Relaxed surfaces of SbTe (P-3m1)

Miller indices refer to the conventional cell with roughly a = 4.3 Å, c = 24.9 Å. A slab's termination, or an adsorbate's site, needn't be the most stable one. Unless it was free, the lattice is the bulk crystal's, which may come from another functional.

A (0001) slab (6 Sb and 6 Te atoms), relaxed in r2SCAN+rVV10:
12
Lattice="4.2964 0 0 -2.1482 3.7208 0 0 0 35.6465" pbc="T T F"
Te 0 2.481 7.14
Sb 0 0 8.809
Te 2.148 1.24 10.799
Sb 0 2.481 12.751
Te 0 0 14.457
Sb 2.148 1.24 17.058
Sb 0 2.481 18.588
Te 0 0 21.19
Sb 2.148 1.24 22.895
Te 0 2.481 24.848
Sb 0 0 26.837
Te 2.148 1.24 28.507

A (0001) slab with OH added as an adsorbate (1 H, 1 O, 18 Sb and 18 Te atoms), relaxed in r2SCAN+rVV10 with the first 30 atoms held:
38
Lattice="0 7.4416 0 -6.4446 3.7208 0 0 0 35.6465" pbc="T T F"
Te -4.296 2.481 5.89
Te 0 2.481 5.89
Te -2.148 6.201 5.89
Sb 0 0 7.559
Sb -2.148 3.721 7.559
Sb -4.296 7.442 7.559
Te -2.148 1.24 9.549
Te -4.296 4.961 9.549
Te 0 4.961 9.549
Sb -4.296 2.481 11.501
Sb 0 2.481 11.501
Sb -2.148 6.201 11.501
Te 0 0 13.207
Te -2.148 3.721 13.207
Te -4.296 7.442 13.207
Sb -2.148 1.24 15.808
Sb -4.296 4.961 15.808
Sb 0 4.961 15.808
Sb -4.296 2.481 17.338
Sb 0 2.481 17.338
Sb -2.148 6.201 17.338
Te 0 0 19.94
Te -2.148 3.721 19.94
Te -4.296 7.442 19.94
Sb -2.148 1.24 21.645
Sb -4.296 4.961 21.645
Sb 0 4.961 21.645
Te -4.296 2.481 23.598
Te 0 2.481 23.598
Te -2.148 6.201 23.598
Sb -2.138 3.707 25.497
Sb -4.301 7.43 25.498
Sb -6.439 11.117 26.782
Te -2.528 1.462 27.346
Te -3.909 5.189 27.349
Te -0.002 4.467 27.364
O -6.435 10.962 28.771
H -6.403 4.391 29.188

A (0001) slab with OH added as an adsorbate (1 H, 1 O, 18 Sb and 18 Te atoms, net moment 0.8 μB), relaxed in r2SCAN+rVV10 with the first 30 atoms held:
38
Lattice="0 7.4416 0 -6.4446 3.7208 0 0 0 35.6465" pbc="T T F"
Te -4.296 2.481 5.89
Te 0 2.481 5.89
Te -2.148 6.201 5.89
Sb 0 0 7.559
Sb -2.148 3.721 7.559
Sb -4.296 7.442 7.559
Te -2.148 1.24 9.549
Te -4.296 4.961 9.549
Te 0 4.961 9.549
Sb -4.296 2.481 11.501
Sb 0 2.481 11.501
Sb -2.148 6.201 11.501
Te 0 0 13.207
Te -2.148 3.721 13.207
Te -4.296 7.442 13.207
Sb -2.148 1.24 15.808
Sb -4.296 4.961 15.808
Sb 0 4.961 15.808
Sb -4.296 2.481 17.338
Sb 0 2.481 17.338
Sb -2.148 6.201 17.338
Te 0 0 19.94
Te -2.148 3.721 19.94
Te -4.296 7.442 19.94
Sb -2.148 1.24 21.645
Sb -4.296 4.961 21.645
Sb 0 4.961 21.645
Te -4.296 2.481 23.598
Te 0 2.481 23.598
Te -2.148 6.201 23.598
Sb -2.149 3.726 25.619
Sb -0.01 7.419 25.606
Sb -4.278 7.468 25.613
Te -0.008 4.98 27.251
Te -2.166 8.681 27.252
Te -4.366 5 27.387
O -5.956 5.918 28.473
H -5.786 5.746 29.409

A (0001) slab (18 Sb and 18 Te atoms), relaxed in r2SCAN+rVV10 with the first 30 atoms held:
36
Lattice="0 7.4416 0 -6.4446 3.7208 0 0 0 35.6465" pbc="T T F"
Te -4.296 2.481 5.89
Te 0 2.481 5.89
Te -2.148 6.201 5.89
Sb 0 0 7.559
Sb -2.148 3.721 7.559
Sb -4.296 7.442 7.559
Te -2.148 1.24 9.549
Te -4.296 4.961 9.549
Te 0 4.961 9.549
Sb -4.296 2.481 11.501
Sb 0 2.481 11.501
Sb -2.148 6.201 11.501
Te 0 0 13.207
Te -2.148 3.721 13.207
Te -4.296 7.442 13.207
Sb -2.148 1.24 15.808
Sb -4.296 4.961 15.808
Sb 0 4.961 15.808
Sb -4.296 2.481 17.338
Sb 0 2.481 17.338
Sb -2.148 6.201 17.338
Te 0 0 19.94
Te -2.148 3.721 19.94
Te -4.296 7.442 19.94
Sb -2.148 1.24 21.645
Sb -4.296 4.961 21.645
Sb 0 4.961 21.645
Te -4.296 2.481 23.598
Te 0 2.481 23.598
Te -2.148 6.201 23.598
Sb -2.146 3.717 25.575
Sb -4.296 7.437 25.575
Sb -6.443 11.158 25.575
Te -4.294 4.958 27.248
Te -6.443 8.678 27.248
Te -2.148 8.679 27.248
